Relaxed point defects in BTe3Mo (P-3m1)

Each is one defect in a periodic cell, named by the atoms that it adds and removes. Nearby atoms may have rearranged, and its site needn't be the most stable one. Unless it was free, the lattice is the bulk crystal's, which may come from another functional.

One B vacancy (B37Mo38Te114, charge -1), relaxed in r2SCAN+rVV10:
189
Lattice="12.4476 9.24 0 -1.7782 15.3999 0 3.5565 0 21.6869" pbc="T T T"
B 8.934 9.257 0.7
B 8.923 21.59 0.704
B 7.127 6.169 0.8
B 1.81 9.23 0.85
B 5.376 9.247 0.819
B 7.126 12.314 0.823
B 8.897 15.43 0.831
B 7.124 18.513 0.825
B 10.668 18.497 0.826
B 0.005 6.164 0.871
B 3.569 6.172 0.851
B 0.026 12.342 0.888
B 3.565 12.32 0.876
B 10.7 12.333 0.881
B 5.354 15.395 0.863
B 3.547 18.474 0.884
B 1.75 3.115 0.987
B 1.797 15.357 0.993
Te 10.99 8.403 1.289
Te 7.201 8.221 1.805
Te 8.905 11.271 1.823
Te 7.158 20.61 1.806
Te 10.652 20.561 1.825
Te 1.806 5.188 1.922
Te 5.36 5.153 1.863
Te 0.002 8.232 1.865
Te 3.606 8.218 1.857
Te 1.785 11.267 1.875
Te 5.359 11.289 1.862
Te 3.616 14.372 1.933
Te 7.143 14.374 1.851
Te 10.646 14.397 1.864
Te 1.78 17.457 1.948
Te 5.356 17.472 1.874
Te 8.887 17.479 1.851
Te 12.432 11.395 2.018
Te 0.078 14.315 2.026
Te 1.777 1.028 5.5
Te 3.552 4.112 5.511
Te 1.778 7.195 5.518
Te 5.335 7.189 5.512
Te 8.899 7.194 5.507
Te 0.002 10.271 5.512
Te 3.559 10.267 5.518
Te 7.114 10.267 5.513
Te 10.67 10.264 5.501
Te 1.788 13.342 5.513
Te 5.338 13.344 5.518
Te 8.893 13.347 5.512
Te 12.447 13.362 5.511
Te 3.56 16.424 5.512
Te 7.115 16.424 5.515
Te 10.669 16.43 5.515
Te 5.337 19.509 5.509
Te 8.891 19.506 5.51
Te 10.664 22.59 5.499
Mo 3.556 2.055 7.298
Mo 1.778 5.141 7.31
Mo 5.337 5.135 7.302
Mo 3.56 8.216 7.31
Mo 7.118 8.214 7.303
Mo 10.673 8.218 7.308
Mo 1.782 11.295 7.311
Mo 5.339 11.293 7.31
Mo 8.895 11.293 7.302
Mo 12.447 11.302 7.293
Mo 0.003 14.371 7.293
Mo 3.561 14.373 7.311
Mo 7.116 14.373 7.309
Mo 10.67 14.378 7.311
Mo 5.338 17.456 7.304
Mo 8.891 17.457 7.307
Mo 12.447 17.459 7.309
Mo 7.114 20.539 7.3
Mo 10.669 20.539 7.3
Te 1.776 1.026 9.083
Te 3.558 4.104 9.093
Te 1.778 7.19 9.099
Te 5.338 7.185 9.094
Te 8.894 7.188 9.095
Te 3.559 10.267 9.1
Te 7.119 10.264 9.096
Te 10.675 10.272 9.091
Te 5.337 13.346 9.1
Te 8.891 13.344 9.097
Te 12.448 13.347 9.097
Te 1.776 13.35 9.097
Te 3.555 16.43 9.093
Te 7.112 16.428 9.097
Te 10.668 16.43 9.098
Te 5.336 19.509 9.092
Te 8.89 19.511 9.092
Te 12.444 19.512 9.096
Te 10.674 22.59 9.09
Te 3.557 2.054 12.593
Te 1.78 5.132 12.594
Te 5.336 5.132 12.596
Te 8.891 5.131 12.596
Te 3.557 8.214 12.594
Te 7.114 8.212 12.593
Te 10.669 8.213 12.596
Te 1.779 11.293 12.595
Te 5.336 11.294 12.592
Te 8.892 11.294 12.592
Te 12.45 11.294 12.596
Te 3.555 14.372 12.591
Te 7.111 14.376 12.592
Te 10.67 14.374 12.592
Te 5.335 17.454 12.591
Te 8.89 17.455 12.595
Te 12.447 17.453 12.594
Te 10.668 20.534 12.597
Te 12.448 23.614 12.597
Mo 3.557 4.104 14.387
Mo 7.112 4.102 14.388
Mo 1.779 7.183 14.384
Mo 5.334 7.186 14.385
Mo 8.889 7.184 14.387
Mo 3.557 10.266 14.386
Mo 7.111 10.266 14.383
Mo 10.668 10.266 14.385
Mo 14.229 10.268 14.388
Mo 1.78 13.346 14.387
Mo 5.333 13.347 14.384
Mo 8.889 13.348 14.382
Mo 12.447 13.347 14.385
Mo 3.556 16.425 14.381
Mo 7.109 16.427 14.386
Mo 10.666 16.425 14.384
Mo 8.889 19.505 14.389
Mo 12.447 19.504 14.386
Mo 10.669 22.586 14.389
Te 3.564 2.053 16.182
Te 5.336 5.134 16.179
Te 8.888 5.131 16.181
Te 3.557 8.214 16.178
Te 7.111 8.216 16.177
Te 10.667 8.214 16.177
Te 1.78 11.292 16.177
Te 5.337 11.297 16.178
Te 8.888 11.296 16.173
Te 12.448 11.294 16.175
Te 3.559 14.377 16.18
Te 7.112 14.374 16.176
Te 10.667 14.373 16.176
Te 14.227 14.372 16.179
Te 5.33 17.448 16.181
Te 12.448 17.446 16.174
Te 8.889 17.45 16.179
Te 10.671 20.53 16.179
Te 12.45 23.615 16.176
Te 12.415 7.165 19.732
Te 10.598 10.284 19.743
Te 5.323 7.168 19.832
Te 8.864 7.167 19.806
Te 3.557 10.263 19.841
Te 7.09 10.269 19.838
Te 14.171 10.277 19.771
Te 1.765 13.288 19.775
Te 12.445 13.346 19.83
Te 8.865 13.352 19.836
Te 10.628 16.414 19.82
Te 14.23 16.409 19.825
Te 12.424 19.432 19.751
Te 8.852 19.479 19.821
Te 7.062 4.043 19.882
Te 3.561 4.084 19.881
Te 5.321 13.357 19.886
Te 7.033 16.411 19.888
Te 3.377 16.318 20.188
B 12.37 9.259 20.717
B 12.425 21.485 20.721
B 10.654 6.151 20.81
B 8.878 9.237 20.83
B 10.654 12.321 20.833
B 12.431 15.411 20.843
B 10.65 18.471 20.835
B 14.217 18.471 20.837
B 7.096 6.139 20.862
B 3.553 6.151 20.881
B 5.335 9.222 20.862
B 3.55 12.314 20.894
B 7.105 12.32 20.886
B 14.216 12.318 20.887
B 8.862 15.395 20.874
B 7.086 18.466 20.894
B 5.283 3.062 21.001
B 5.294 15.363 21.007
B 13.89 24.447 20.963
